Relaxed point defects in GaTaO4 (P2/c)

Each is one defect in a periodic cell, named by the atoms that it adds and removes. Nearby atoms may have rearranged, and its site needn't be the most stable one. Unless it was free, the lattice is the bulk crystal's, which may come from another functional.

O in place of one Ta atom (Ga16O65Ta15, charge -4, atomic moments summing to 0.9 μB), loosely relaxed in r2SCAN:
96
Lattice="9.1889 -5.5746 0.0667 -9.1889 -5.5746 -0.0667 -0.0198 -5.5746 -9.9319" pbc="T T T"
O -1.357 -14.403 -9.668
O -5.631 -11.788 -9.575
O -1.324 -9.035 -9.557
O -1.228 -6.379 -9.577
O -1.088 -11.755 -9.524
O 3.506 -11.812 -9.513
O -5.936 -9.015 -9.538
O 3.341 -9.022 -9.518
O -0.582 -15.171 -8.875
Ga 2.234 -13.073 -8.659
Ga -2.353 -12.986 -8.699
Ta -4.648 -10.147 -8.728
Ta -0.031 -10.084 -8.665
Ga -2.36 -7.507 -8.669
Ga 2.296 -7.461 -8.702
Ta 4.571 -10.184 -8.643
O -3.585 -11.766 -7.87
O 1.108 -11.64 -7.922
O 5.614 -11.785 -7.804
O -3.37 -9.033 -7.85
O 1.266 -8.981 -7.847
O 5.815 -9.004 -7.834
O 1.15 -6.28 -7.844
O 1.13 -14.021 -7.445
O -1.36 -13.275 -7.063
O -1.028 -10.584 -7.077
O -5.676 -10.5 -7.08
O -1.226 -7.83 -7.092
O -5.731 -7.723 -7.084
O 3.534 -10.501 -7.007
O 3.396 -7.747 -7.039
O -1.215 -5.069 -6.835
Ta 0.162 -12.362 -6.376
Ta -0.02 -6.425 -6.431
Ga -2.233 -9.302 -6.219
Ga 6.912 -9.259 -6.182
Ga -6.928 -9.226 -6.237
Ga 2.233 -9.213 -6.184
Ta -4.584 -6.562 -6.189
Ta 4.583 -6.584 -6.15
O 1.087 -10.587 -5.432
O -3.546 -10.52 -5.392
O -3.311 -7.719 -5.385
O 1.219 -7.72 -5.383
O 5.624 -10.484 -5.313
O 5.822 -7.731 -5.297
O 1.077 -4.942 -5.345
O -7.91 -7.728 -5.228
O -0.997 -11.853 -4.692
O -1.254 -9.072 -4.566
O -5.81 -8.991 -4.605
O 3.344 -8.985 -4.556
O -5.633 -6.21 -4.566
O -1.239 -3.427 -4.578
O -0.984 -6.241 -4.493
O 3.524 -6.214 -4.533
Ta 0.035 -10.311 -3.795
Ta -4.613 -10.17 -3.76
Ga -2.214 -7.48 -3.773
Ga 2.182 -7.486 -3.755
Ta 4.592 -10.114 -3.693
Ga -6.917 -7.455 -3.675
Ga 7.006 -7.44 -3.665
Ta -0.021 -4.632 -3.744
O 1.023 -11.805 -2.899
O -3.373 -8.989 -2.927
O 1.217 -9.032 -2.938
O -3.52 -6.206 -2.924
O 1.266 -3.497 -2.853
O 5.838 -8.979 -2.84
O 1.065 -6.222 -2.819
O 5.638 -6.223 -2.844
O -1.085 -10.533 -2.141
O -5.833 -7.723 -2.1
O -1.261 -7.73 -2.093
O 3.312 -7.743 -2.081
O -5.626 -4.926 -2.132
O -1.069 -4.949 -2.082
O 3.535 -4.938 -2.052
O -1.225 -2.136 -2.101
Ga -2.323 -9.324 -1.343
Ga 2.223 -9.271 -1.251
Ta -4.563 -6.54 -1.301
Ga -2.245 -3.607 -1.294
Ta -0.028 -6.569 -1.217
Ta 4.565 -6.599 -1.225
Ga 2.244 -3.689 -1.206
Ta 0.007 -0.831 -1.023
O 1.154 -10.593 -0.571
O -3.367 -7.722 -0.443
O 1.217 -7.741 -0.395
O 1.024 -4.954 -0.384
O 5.627 -4.96 -0.376
O -3.555 -4.917 -0.429
O 1.234 -2.211 -0.366
O 5.74 -7.782 -0.344

Ga in place of one O atom (Ga17O63Ta16, charge +1), loosely relaxed in r2SCAN:
96
Lattice="9.1889 -5.5746 0.0667 -9.1889 -5.5746 -0.0667 -0.0198 -5.5746 -9.9319" pbc="T T T"
O -1.35 -8.891 -9.719
O -5.662 -11.808 -9.58
O 3.636 -11.674 -9.58
O -5.853 -9.093 -9.642
O -1.102 -6.204 -9.558
O -1.245 -14.537 -9.526
O 3.347 -8.981 -9.497
O -1.07 -11.676 -9.424
Ta 4.696 -10.121 -8.764
Ga -2.386 -7.439 -8.764
Ta -0.066 -15.789 -8.717
Ga 2.277 -13.446 -8.677
Ga -2.3 -13.01 -8.693
Ta -4.576 -10.215 -8.711
Ga 2.293 -7.462 -8.672
Ta -0.332 -9.859 -8.477
Ga 1.802 -11.311 -8.19
O -3.564 -11.789 -7.861
O -3.361 -8.999 -7.893
O 1.223 -14.75 -7.77
O 5.622 -11.757 -7.819
O 1.239 -8.991 -7.8
O 5.85 -8.989 -7.771
O 1.012 -6.267 -7.827
O 3.352 -10.592 -7.156
O -1.18 -7.878 -7.185
O -1.19 -13.294 -7.106
O -5.668 -10.566 -7.093
O -1.101 -5.004 -7.05
O -5.716 -7.906 -7
O 3.342 -7.748 -7.018
O -1.214 -10.516 -6.932
Ta -4.618 -6.604 -6.25
Ta -0.037 -12.115 -6.193
Ga -6.904 -9.328 -6.191
Ga -2.412 -9.219 -6.155
Ta -0.038 -6.594 -6.212
Ga 6.891 -9.272 -6.146
Ga 2.295 -9.192 -6.136
Ta 4.554 -6.572 -6.135
O 1.253 -13.285 -5.389
O -3.605 -10.498 -5.374
O 1.051 -10.497 -5.371
O 5.584 -10.495 -5.367
O -3.327 -7.693 -5.38
O 1.219 -7.709 -5.326
O 5.857 -7.714 -5.34
O 1.024 -4.987 -5.33
O -1.065 -11.765 -4.582
O -5.88 -9.006 -4.565
O -1.258 -8.958 -4.566
O -5.669 -6.208 -4.636
O -1.069 -6.205 -4.565
O -1.246 -3.422 -4.592
O 3.346 -8.968 -4.547
O 3.512 -6.202 -4.52
Ga -6.916 -7.469 -3.777
Ta 4.568 -10.16 -3.711
Ta -4.602 -10.119 -3.711
Ta -0.02 -10.137 -3.738
Ga -2.287 -7.429 -3.703
Ga 2.254 -7.422 -3.672
Ga 6.868 -7.447 -3.7
Ta -0.022 -4.579 -3.698
O 1.039 -11.786 -2.884
O 1.24 -8.998 -2.913
O 5.807 -8.979 -2.875
O -3.349 -8.948 -2.894
O -3.554 -6.191 -2.917
O 5.636 -6.171 -2.874
O 1.038 -6.174 -2.786
O 1.209 -3.415 -2.828
O -1.28 -2.128 -2.155
O -1.037 -10.506 -2.094
O -5.859 -7.742 -2.127
O 3.323 -7.749 -2.072
O -5.663 -4.973 -2.146
O -1.054 -4.928 -2.06
O -1.245 -7.676 -2.048
O 3.513 -4.924 -2.04
Ga 2.266 -9.319 -1.289
Ga -2.235 -9.212 -1.274
Ta -4.605 -6.601 -1.285
Ta 4.564 -6.576 -1.256
Ga -2.366 -3.689 -1.332
Ta -0.014 -1.031 -1.271
Ga 2.253 -3.695 -1.172
Ta -0.008 -6.53 -1.136
O 1.174 -7.838 -0.468
O 1.036 -10.56 -0.393
O -3.348 -7.729 -0.391
O 5.779 -7.727 -0.383
O -3.554 -4.959 -0.438
O 5.734 -4.897 -0.408
O 1.219 -2.174 -0.365
O 1.083 -4.955 -0.104

Ga in place of one O atom (Ga17O63Ta16, charge +3), loosely relaxed in r2SCAN:
96
Lattice="9.1889 -5.5746 0.0667 -9.1889 -5.5746 -0.0667 -0.0198 -5.5746 -9.9319" pbc="T T T"
O -1.366 -8.847 -9.687
O -5.649 -11.819 -9.576
O -5.85 -9.083 -9.626
O -1.105 -6.189 -9.557
O -1.247 -14.539 -9.532
O -1.047 -11.699 -9.456
O 3.515 -11.738 -9.484
O 3.305 -9.072 -9.458
Ta -0.058 -15.775 -8.705
Ga 2.288 -13.379 -8.666
Ga -2.286 -13.012 -8.684
Ta -4.583 -10.208 -8.711
Ta 4.775 -10.079 -8.707
Ta -0.352 -9.984 -8.69
Ga 2.29 -7.46 -8.68
Ga -2.397 -7.404 -8.735
Ga 2.049 -11.011 -8.363
O -3.552 -11.784 -7.86
O 1.236 -9.182 -7.854
O -3.354 -8.998 -7.884
O 1.212 -14.668 -7.777
O 5.613 -11.728 -7.815
O 1.003 -6.276 -7.834
O 5.875 -8.943 -7.74
O -1.206 -7.845 -7.161
O -1.178 -13.279 -7.088
O -5.659 -10.54 -7.09
O 3.453 -10.519 -7.098
O -5.818 -7.79 -7.095
O -1.098 -10.557 -7.035
O 3.304 -7.743 -7.024
O -1.097 -4.986 -7.049
Ga -6.911 -9.331 -6.205
Ga -2.359 -9.249 -6.192
Ta -4.614 -6.598 -6.225
Ta -0.05 -6.594 -6.207
Ta 4.562 -6.582 -6.153
Ta -0.074 -12.15 -6.068
Ga 6.897 -9.283 -6.115
Ga 2.279 -9.194 -6.117
O 1.238 -13.312 -5.37
O -3.572 -10.518 -5.377
O 1.022 -10.534 -5.392
O 5.585 -10.521 -5.356
O -3.347 -7.722 -5.395
O 1.203 -7.736 -5.331
O 5.839 -7.731 -5.329
O 1.017 -4.982 -5.333
O -1.099 -11.797 -4.551
O -5.857 -8.987 -4.599
O -1.256 -8.994 -4.582
O -5.684 -6.213 -4.636
O -1.077 -6.209 -4.56
O -1.252 -3.404 -4.577
O 3.328 -8.977 -4.527
O 3.521 -6.198 -4.531
Ga -6.909 -7.472 -3.762
Ta 4.556 -10.178 -3.7
Ta -4.604 -10.129 -3.737
Ta 0.001 -10.117 -3.697
Ga 6.82 -7.475 -3.664
Ga -2.304 -7.449 -3.724
Ga 2.282 -7.431 -3.694
Ta -0.027 -4.575 -3.707
O 1.028 -11.777 -2.889
O -3.351 -8.97 -2.893
O 1.229 -8.968 -2.864
O 5.788 -8.987 -2.868
O -3.555 -6.206 -2.917
O 1.053 -6.188 -2.816
O 5.607 -6.201 -2.841
O 1.215 -3.41 -2.85
O -1.05 -10.509 -2.102
O 3.315 -7.751 -2.055
O -5.852 -7.745 -2.116
O -1.244 -7.704 -2.066
O -5.66 -4.983 -2.135
O -1.049 -4.933 -2.05
O -1.294 -2.14 -2.125
O 3.52 -4.928 -2.032
Ga 2.288 -9.325 -1.255
Ga -2.256 -9.232 -1.271
Ta -4.588 -6.6 -1.279
Ga -2.392 -3.683 -1.338
Ta -0.024 -1.026 -1.259
Ta 0.012 -6.563 -1.223
Ta 4.539 -6.571 -1.247
Ga 2.276 -3.664 -1.215
O 1.031 -10.54 -0.391
O -3.362 -7.769 -0.367
O 1.226 -7.752 -0.365
O 5.751 -7.715 -0.359
O -3.532 -4.968 -0.432
O 5.698 -4.933 -0.381
O 1.219 -2.172 -0.358
O 1.046 -4.922 -0.233

Ga in place of one O atom (Ga17O63Ta16, charge +5), loosely relaxed in r2SCAN:
96
Lattice="9.1889 -5.5746 0.0667 -9.1889 -5.5746 -0.0667 -0.0198 -5.5746 -9.9319" pbc="T T T"
O -1.195 -6.419 -9.67
O 3.601 -11.68 -9.568
O -1.143 -14.656 -9.471
O -1.113 -11.867 -9.523
O -5.66 -11.784 -9.55
O -1.306 -9.055 -9.549
O -6.02 -8.999 -9.458
O 3.356 -8.985 -9.517
Ga -0.093 -13.255 -8.779
Ta -0.22 -5.117 -8.827
Ga -2.635 -12.935 -8.688
Ga 2.601 -12.876 -8.676
Ta -4.672 -10.162 -8.698
Ta -0.031 -10.098 -8.684
Ta 4.622 -10.122 -8.679
Ga -2.441 -7.603 -8.671
Ga 2.322 -7.498 -8.672
O 1.055 -12.004 -7.884
O 5.637 -11.798 -7.82
O -3.627 -11.698 -7.798
O -3.407 -9.033 -7.811
O 1.244 -9.029 -7.821
O 5.86 -8.957 -7.793
O 1.049 -6.239 -7.822
O -1.127 -13.306 -7.168
O -1.017 -10.57 -7.051
O 3.54 -10.555 -7.065
O -5.732 -10.537 -7.056
O -5.874 -7.795 -7.059
O -1.236 -7.752 -7.089
O -1.02 -4.939 -7.065
O 3.35 -7.755 -7.026
Ga -2.308 -9.304 -6.207
Ga 2.343 -9.284 -6.199
Ga 6.888 -9.29 -6.184
Ta -4.561 -6.575 -6.23
Ga -6.736 -9.301 -6.065
Ta -0.016 -6.653 -6.133
Ta 4.534 -6.598 -6.094
Ta 0.004 -12.094 -6.014
O 1.249 -13.387 -5.368
O 1.058 -10.551 -5.353
O -3.554 -10.53 -5.376
O -3.334 -7.736 -5.376
O 5.863 -7.74 -5.36
O 1.062 -4.932 -5.391
O 5.644 -10.538 -5.337
O 1.249 -7.777 -5.315
O -1.217 -8.969 -4.597
O -5.642 -6.198 -4.619
O -1.24 -3.375 -4.644
O -1.084 -11.781 -4.516
O -5.776 -8.952 -4.515
O 3.366 -8.986 -4.547
O -1.034 -6.178 -4.55
O 3.539 -6.188 -4.489
Ga -6.813 -7.462 -3.769
Ta 0.022 -4.483 -3.806
Ta 4.585 -10.172 -3.689
Ta -4.517 -10.138 -3.711
Ta 0.008 -10.054 -3.676
Ga 2.361 -7.494 -3.69
Ga 6.837 -7.513 -3.691
Ga -2.31 -7.442 -3.73
O 1.102 -11.774 -2.958
O -3.289 -8.975 -2.883
O -3.537 -6.201 -2.89
O 1.122 -6.171 -2.929
O 5.693 -6.204 -2.851
O 1.257 -8.954 -2.804
O 5.823 -8.998 -2.842
O 1.223 -3.379 -2.834
O -0.985 -10.557 -2.074
O -1.192 -7.754 -2.087
O -5.846 -7.739 -2.103
O -1.04 -4.955 -2.119
O -5.651 -4.95 -2.106
O -1.258 -2.24 -2.14
O 3.332 -7.736 -1.987
O 3.587 -4.947 -2.044
Ta 0.029 -6.454 -1.431
Ta 0.082 -1.138 -1.442
Ga -2.256 -9.249 -1.26
Ta -4.613 -6.569 -1.282
Ta 4.653 -6.583 -1.256
Ga -2.355 -3.721 -1.265
Ga 2.295 -9.289 -1.177
Ga 2.334 -3.722 -1.213
O 1.049 -10.582 -0.354
O -3.346 -7.761 -0.429
O -3.573 -4.951 -0.379
O 1.038 -4.97 -0.368
O 1.22 -2.184 -0.361
O 5.773 -7.808 -0.329
O 1.18 -7.707 -0.26
O 5.735 -4.944 -0.349

Ga in place of one O atom (Ga17O63Ta16, charge -1), loosely relaxed in r2SCAN:
96
Lattice="9.1889 -5.5746 0.0667 -9.1889 -5.5746 -0.0667 -0.0198 -5.5746 -9.9319" pbc="T T T"
O -5.837 -9.072 -9.653
O -1.356 -8.943 -9.675
O -5.649 -11.805 -9.579
O 3.661 -11.737 -9.583
O -1.239 -14.546 -9.529
O -1.074 -11.717 -9.467
O 3.341 -8.995 -9.513
O -1.083 -6.206 -9.535
Ga 2.312 -13.318 -8.803
Ta 4.659 -10.155 -8.77
Ta -0.029 -15.757 -8.7
Ga -2.28 -13.025 -8.693
Ta -4.575 -10.199 -8.713
Ga -2.339 -7.466 -8.749
Ga 2.291 -7.454 -8.69
Ta -0.191 -9.946 -8.52
O -3.552 -11.783 -7.867
O -3.364 -8.999 -7.877
O 1.264 -14.704 -7.81
O 5.64 -11.771 -7.815
O 5.819 -9.011 -7.799
O 1.256 -8.948 -7.801
O 1.031 -6.245 -7.833
Ga 1.751 -11.47 -7.704
O -1.218 -13.366 -7.114
O 3.388 -10.584 -7.113
O -5.663 -10.542 -7.095
O -1.221 -7.795 -7.119
O -1.079 -4.984 -7.052
O 3.364 -7.723 -7.032
O -1.163 -10.51 -6.945
O -5.673 -7.892 -6.939
Ta -0.073 -12.134 -6.153
Ga -6.909 -9.264 -6.212
Ga -2.358 -9.216 -6.166
Ga 6.903 -9.24 -6.176
Ta -4.565 -6.6 -6.229
Ta -0.028 -6.571 -6.214
Ga 2.334 -9.126 -6.138
Ta 4.573 -6.542 -6.134
O -3.584 -10.489 -5.382
O 5.617 -10.481 -5.355
O 1.037 -4.959 -5.354
O 1.196 -13.366 -5.293
O 1.139 -10.386 -5.331
O -3.306 -7.706 -5.349
O 1.256 -7.668 -5.337
O 5.848 -7.704 -5.339
O -5.861 -9.008 -4.556
O -1.241 -8.956 -4.564
O -5.648 -6.205 -4.619
O -1.057 -6.193 -4.576
O -1.276 -3.419 -4.583
O -1.107 -11.735 -4.464
O 3.391 -8.944 -4.539
O 3.528 -6.201 -4.517
Ta -0.004 -10.207 -3.804
Ga -6.908 -7.474 -3.775
Ta 4.582 -10.159 -3.705
Ta -4.59 -10.118 -3.71
Ga 6.87 -7.467 -3.685
Ga -2.244 -7.44 -3.695
Ga 2.24 -7.447 -3.662
Ta -0.002 -4.552 -3.725
O 1.068 -11.788 -2.873
O -3.333 -8.958 -2.888
O 1.246 -9 -2.901
O 5.811 -8.971 -2.85
O -3.539 -6.195 -2.916
O 5.659 -6.17 -2.878
O 1.044 -6.164 -2.842
O 1.224 -3.413 -2.831
O -5.838 -7.74 -2.129
O -1.241 -7.657 -2.051
O 3.343 -7.744 -2.076
O -5.648 -4.968 -2.145
O -1.08 -4.929 -2.126
O -1.264 -2.136 -2.127
O -0.998 -10.486 -2.028
O 3.534 -4.927 -2.043
Ga 2.249 -9.321 -1.311
Ga -2.2 -9.212 -1.273
Ta -4.582 -6.601 -1.284
Ta 4.597 -6.586 -1.265
Ga -2.329 -3.695 -1.31
Ta -0.027 -0.987 -1.266
Ta 0.017 -6.478 -1.158
Ga 2.242 -3.691 -1.188
O 1.205 -7.802 -0.483
O 1.069 -10.546 -0.371
O -3.341 -7.729 -0.395
O 5.81 -7.724 -0.376
O -3.552 -4.959 -0.439
O 5.728 -4.894 -0.41
O 1.235 -2.136 -0.376
O 0.992 -4.89 -0.334

Ga in place of one O atom (Ga17O63Ta16, charge -3), loosely relaxed in r2SCAN:
96
Lattice="9.1889 -5.5746 0.0667 -9.1889 -5.5746 -0.0667 -0.0198 -5.5746 -9.9319" pbc="T T T"
O -1.359 -14.543 -9.658
O -5.652 -11.821 -9.575
O -5.845 -9.115 -9.583
O -1.011 -11.825 -9.488
O 3.55 -11.71 -9.533
O -1.359 -9.11 -9.547
O 3.346 -9.005 -9.511
O -1.303 -6.592 -9.542
Ta -0.361 -16.027 -9.08
Ta -4.595 -10.212 -8.752
Ga -2.253 -13.062 -8.715
Ta -0.041 -10.119 -8.662
Ga 2.268 -7.462 -8.679
Ga 2.336 -12.759 -8.616
Ta 4.613 -10.121 -8.631
Ga -2.473 -7.615 -8.614
Ga 1.199 -14.584 -7.937
O -3.487 -11.851 -7.887
O 0.973 -6.26 -7.915
O 5.634 -11.735 -7.811
O -3.389 -9.064 -7.811
O 5.87 -8.971 -7.785
O 1.212 -8.939 -7.841
O 1.05 -11.536 -7.713
O -1.111 -13.344 -7.087
O -5.532 -10.635 -7.091
O 3.36 -7.757 -7.054
O -5.6 -7.72 -7.056
O -1.155 -5.042 -7.071
O -1.128 -10.505 -7.042
O 3.529 -10.477 -7.023
O -1.289 -7.799 -7.009
Ta -0.056 -6.526 -6.272
Ta -0.012 -12.061 -6.151
Ga -2.304 -9.271 -6.152
Ga 6.978 -9.272 -6.169
Ga 2.242 -9.223 -6.198
Ta 4.623 -6.627 -6.198
Ta -4.563 -6.52 -6.182
Ga -6.789 -9.336 -6.134
O -3.552 -10.535 -5.371
O 1.233 -7.693 -5.388
O 1.223 -13.169 -5.282
O 1.018 -10.438 -5.331
O 5.678 -10.445 -5.299
O -3.349 -7.731 -5.346
O 5.91 -7.725 -5.32
O 1.02 -5.032 -5.271
O -1.115 -11.728 -4.571
O 3.357 -8.952 -4.581
O -5.663 -6.166 -4.582
O -1.087 -6.202 -4.565
O 3.551 -6.218 -4.554
O -1.211 -3.409 -4.605
O -5.842 -8.979 -4.543
O -1.265 -9.006 -4.526
Ta -4.601 -10.184 -3.753
Ga -2.28 -7.438 -3.755
Ta 4.577 -10.11 -3.705
Ga 6.941 -7.475 -3.663
Ga -6.934 -7.419 -3.74
Ga 2.25 -7.435 -3.742
Ta -0.011 -4.588 -3.709
Ta 0.001 -10.16 -3.649
O 1.016 -11.761 -2.934
O -3.401 -8.975 -2.918
O 1.267 -8.967 -2.924
O -3.552 -6.197 -2.931
O 1.048 -6.189 -2.877
O 1.24 -3.42 -2.855
O 5.819 -8.978 -2.85
O 5.65 -6.201 -2.836
O -1.116 -10.517 -2.065
O -5.862 -7.712 -2.125
O -1.278 -7.721 -2.115
O 3.37 -7.718 -2.105
O -1.092 -4.957 -2.094
O -5.636 -4.926 -2.134
O 3.521 -4.938 -2.059
O -1.29 -2.185 -2.123
Ga -2.367 -9.227 -1.325
Ta -4.588 -6.557 -1.305
Ga -2.286 -3.648 -1.289
Ga 2.311 -9.234 -1.234
Ta -0.018 -6.565 -1.249
Ta 4.607 -6.579 -1.225
Ga 2.276 -3.682 -1.213
Ta 0.005 -0.971 -1.151
O 1.117 -10.522 -0.551
O 1.259 -7.72 -0.611
O -3.515 -4.983 -0.451
O -3.386 -7.729 -0.431
O 1.041 -4.941 -0.371
O 5.642 -4.941 -0.371
O 1.256 -2.191 -0.366
O 5.7 -7.824 -0.34

Ga in place of one O atom (Ga17O63Ta16, charge +2, atomic moments summing to 0.8 μB), loosely relaxed in r2SCAN:
96
Lattice="9.1889 -5.5746 0.0667 -9.1889 -5.5746 -0.0667 -0.0198 -5.5746 -9.9319" pbc="T T T"
O -1.354 -8.864 -9.716
O -5.657 -11.811 -9.577
O -5.855 -9.084 -9.631
O -1.106 -6.193 -9.559
O -1.247 -14.537 -9.527
O 3.558 -11.687 -9.523
O 3.337 -9.011 -9.485
O -1.068 -11.668 -9.434
Ga -2.393 -7.421 -8.755
Ta -0.064 -15.784 -8.711
Ga 2.276 -13.41 -8.657
Ga -2.297 -13.006 -8.687
Ta -4.583 -10.209 -8.713
Ta 4.736 -10.091 -8.733
Ga 2.293 -7.467 -8.675
Ta -0.367 -9.924 -8.559
Ga 1.948 -11.134 -8.303
O -3.565 -11.786 -7.86
O -3.355 -8.997 -7.889
O 1.212 -14.711 -7.766
O 5.621 -11.742 -7.821
O 1.261 -9.134 -7.834
O 5.863 -8.965 -7.755
O 1.007 -6.282 -7.831
O -1.162 -7.899 -7.202
O -1.184 -13.295 -7.104
O -5.664 -10.549 -7.09
O 3.42 -10.55 -7.12
O -5.768 -7.844 -7.058
O -1.184 -10.541 -6.969
O 3.32 -7.746 -7.019
O -1.104 -5.009 -7.05
Ta -0.037 -12.138 -6.156
Ga -6.906 -9.334 -6.193
Ga -2.39 -9.241 -6.167
Ta -4.612 -6.599 -6.241
Ta -0.045 -6.602 -6.211
Ga 6.898 -9.276 -6.131
Ga 2.295 -9.196 -6.119
Ta 4.555 -6.575 -6.142
O 1.255 -13.306 -5.376
O -3.594 -10.511 -5.37
O 1.046 -10.518 -5.384
O 5.587 -10.506 -5.361
O -3.327 -7.703 -5.394
O 1.211 -7.728 -5.332
O 5.849 -7.72 -5.339
O 1.021 -4.994 -5.333
O -1.071 -11.779 -4.58
O -5.861 -8.996 -4.583
O -1.254 -8.973 -4.574
O -5.672 -6.212 -4.638
O -1.073 -6.212 -4.565
O -1.247 -3.414 -4.587
O 3.341 -8.969 -4.529
O 3.511 -6.201 -4.523
Ga -6.911 -7.471 -3.77
Ta 4.566 -10.17 -3.703
Ta -4.604 -10.128 -3.717
Ta -0.009 -10.137 -3.727
Ga 6.85 -7.451 -3.691
Ga -2.293 -7.44 -3.71
Ga 2.263 -7.43 -3.679
Ta -0.024 -4.578 -3.706
O 1.036 -11.784 -2.884
O -3.348 -8.96 -2.893
O 1.232 -8.99 -2.889
O 5.8 -8.978 -2.877
O -3.553 -6.199 -2.915
O 5.614 -6.19 -2.852
O 1.043 -6.182 -2.795
O 1.212 -3.414 -2.841
O -1.044 -10.508 -2.101
O -5.855 -7.744 -2.123
O -1.245 -7.686 -2.05
O 3.312 -7.747 -2.055
O -5.661 -4.976 -2.139
O -1.054 -4.927 -2.059
O -1.29 -2.13 -2.146
O 3.512 -4.924 -2.033
Ga 2.274 -9.319 -1.268
Ga -2.244 -9.224 -1.271
Ta -4.599 -6.599 -1.281
Ga -2.382 -3.682 -1.34
Ta -0.022 -1.028 -1.267
Ta 4.543 -6.57 -1.245
Ta -0.004 -6.538 -1.174
Ga 2.259 -3.677 -1.193
O 1.031 -10.547 -0.39
O 1.198 -7.787 -0.403
O -3.353 -7.746 -0.379
O 5.755 -7.719 -0.37
O -3.545 -4.958 -0.435
O 5.712 -4.918 -0.394
O 1.218 -2.17 -0.359
O 1.055 -4.93 -0.166

Ga in place of one O atom (Ga17O63Ta16, charge +4, atomic moments summing to 0.6 μB), loosely relaxed in r2SCAN:
96
Lattice="9.1889 -5.5746 0.0667 -9.1889 -5.5746 -0.0667 -0.0198 -5.5746 -9.9319" pbc="T T T"
O -5.825 -9.128 -9.654
O -1.363 -8.842 -9.69
O -5.633 -11.846 -9.583
O -1.248 -14.532 -9.535
O 3.499 -11.826 -9.476
O -1.1 -6.181 -9.548
O -1.032 -11.699 -9.432
O 3.269 -9.177 -9.429
Ta -0.041 -15.747 -8.699
Ga 2.395 -13.369 -8.719
Ga -2.274 -13.008 -8.676
Ta -4.568 -10.234 -8.706
Ta 4.87 -10.1 -8.68
Ta -0.404 -9.982 -8.652
Ga -2.388 -7.409 -8.74
Ga 2.285 -7.422 -8.672
Ga 2.199 -10.71 -8.63
O -3.351 -9.003 -7.888
O 1.228 -14.603 -7.808
O -3.552 -11.796 -7.849
O 5.625 -11.723 -7.814
O 1.199 -9.183 -7.839
O 1.007 -6.249 -7.827
O 5.897 -8.929 -7.716
O -1.196 -7.866 -7.173
O -1.178 -13.282 -7.076
O -5.664 -10.536 -7.097
O 3.44 -10.526 -7.126
O -5.852 -7.747 -7.116
O -1.118 -10.579 -7.004
O 3.294 -7.751 -7.03
O -1.091 -4.978 -7.047
Ga -6.924 -9.318 -6.223
Ga -2.377 -9.248 -6.181
Ta -4.636 -6.588 -6.211
Ta -0.052 -6.6 -6.211
Ga 6.911 -9.284 -6.091
Ga 2.268 -9.216 -6.115
Ta 4.549 -6.59 -6.142
Ta -0.123 -12.161 -5.996
O 1.229 -13.311 -5.365
O 0.997 -10.553 -5.39
O -3.588 -10.52 -5.375
O 5.57 -10.521 -5.366
O -3.359 -7.718 -5.405
O 1.194 -7.746 -5.333
O 5.826 -7.738 -5.317
O 1.016 -4.98 -5.336
O -5.861 -8.976 -4.615
O -1.265 -8.996 -4.577
O -5.694 -6.207 -4.634
O -1.08 -6.208 -4.565
O -1.248 -3.395 -4.565
O -1.136 -11.797 -4.501
O 3.315 -8.987 -4.529
O 3.51 -6.197 -4.526
Ga -6.921 -7.462 -3.766
Ta 4.55 -10.172 -3.695
Ta -4.62 -10.119 -3.744
Ta -0.004 -10.105 -3.678
Ga -2.307 -7.454 -3.732
Ga 2.274 -7.435 -3.698
Ta -0.023 -4.584 -3.711
Ga 6.804 -7.491 -3.645
O 1.022 -11.768 -2.883
O -3.36 -8.971 -2.892
O 5.786 -8.993 -2.855
O -3.55 -6.207 -2.927
O 1.211 -3.403 -2.862
O 1.22 -8.956 -2.845
O 1.052 -6.191 -2.811
O 5.603 -6.201 -2.848
O -1.052 -10.51 -2.09
O 3.317 -7.772 -2.063
O -5.843 -7.748 -2.127
O -1.252 -7.706 -2.062
O -5.656 -5 -2.138
O -1.295 -2.144 -2.111
O -1.036 -4.944 -2.039
O 3.518 -4.938 -2.021
Ga 2.293 -9.346 -1.259
Ga -2.259 -9.234 -1.274
Ta -4.568 -6.61 -1.286
Ta 4.55 -6.595 -1.28
Ga -2.384 -3.7 -1.335
Ga 2.279 -3.631 -1.262
Ta 0.007 -6.575 -1.226
Ta -0.029 -1.028 -1.245
O 1.031 -10.534 -0.386
O 5.75 -7.719 -0.358
O -3.51 -4.997 -0.432
O 5.701 -4.955 -0.381
O 1.243 -2.167 -0.354
O -3.386 -7.81 -0.341
O 1.247 -7.716 -0.334
O 1.027 -4.898 -0.231
